Relaxed crystal structures

Cu2BeZn (P4/mmm), relaxed in r2SCAN:
{"group": "P4/mmm", "cell": {"a": 2.692, "c": 6.058}, "sites": [["Be", "1a", 0, 0, 0], ["Zn", "1b", 0, 0, 0.5], ["Cu", "2h", 0.5, 0.5, 0.2155]]}

Cu3Be2Zn (P4/mmm), relaxed in r2SCAN:
{"group": "P4/mmm", "cell": {"a": 2.686, "c": 17.485}, "sites": [["Cu", "1c", 0.5, 0.5, 0], ["Be", "2g", 0, 0, 0.0755], ["Cu", "2h", 0.5, 0.5, 0.1515], ["Be", "2g", 0, 0, 0.2263], ["Cu", "2h", 0.5, 0.5, 0.3023], ["Zn", "2g", 0, 0, 0.4009], ["Cu", "1d", 0.5, 0.5, 0.5]]}

Cu5Be3Zn2 (P4/mmm), relaxed in r2SCAN:
{"group": "P4/mmm", "cell": {"a": 2.714, "c": 14.519}, "sites": [["Cu", "1c", 0.5, 0.5, 0], ["Be", "2g", 0, 0, 0.0891], ["Cu", "2h", 0.5, 0.5, 0.1783], ["Zn", "2g", 0, 0, 0.2948], ["Cu", "2h", 0.5, 0.5, 0.4113], ["Be", "1b", 0, 0, 0.5]]}

Cu7Be4Zn3 (P4/mmm), relaxed in r2SCAN:
{"group": "P4/mmm", "cell": {"a": 2.696, "c": 20.752}, "sites": [["Cu", "1c", 0.5, 0.5, 0], ["Be", "2g", 0, 0, 0.0634], ["Cu", "2h", 0.5, 0.5, 0.1262], ["Zn", "2g", 0, 0, 0.2087], ["Cu", "2h", 0.5, 0.5, 0.2913], ["Be", "2g", 0, 0, 0.3543], ["Cu", "2h", 0.5, 0.5, 0.4171], ["Zn", "1b", 0, 0, 0.5]]}

Cu2BeZn (P4/mmm), relaxed in r2SCAN:
{"group": "P4/mmm", "cell": {"a": 2.691, "c": 12.144}, "sites": [["Cu", "1c", 0.5, 0.5, 0], ["Be", "2g", 0, 0, 0.1076], ["Cu", "2h", 0.5, 0.5, 0.2164], ["Zn", "2g", 0, 0, 0.3578], ["Cu", "1d", 0.5, 0.5, 0.5]]}

Cu2BeZn (Fm-3m), relaxed in r2SCAN:
{"group": "Fm-3m", "cell": {"a": 5.627}, "sites": [["Be", "4a", 0, 0, 0], ["Zn", "4b", 0.5, 0.5, 0.5], ["Cu", "8c", 0.25, 0.25, 0.25]]}
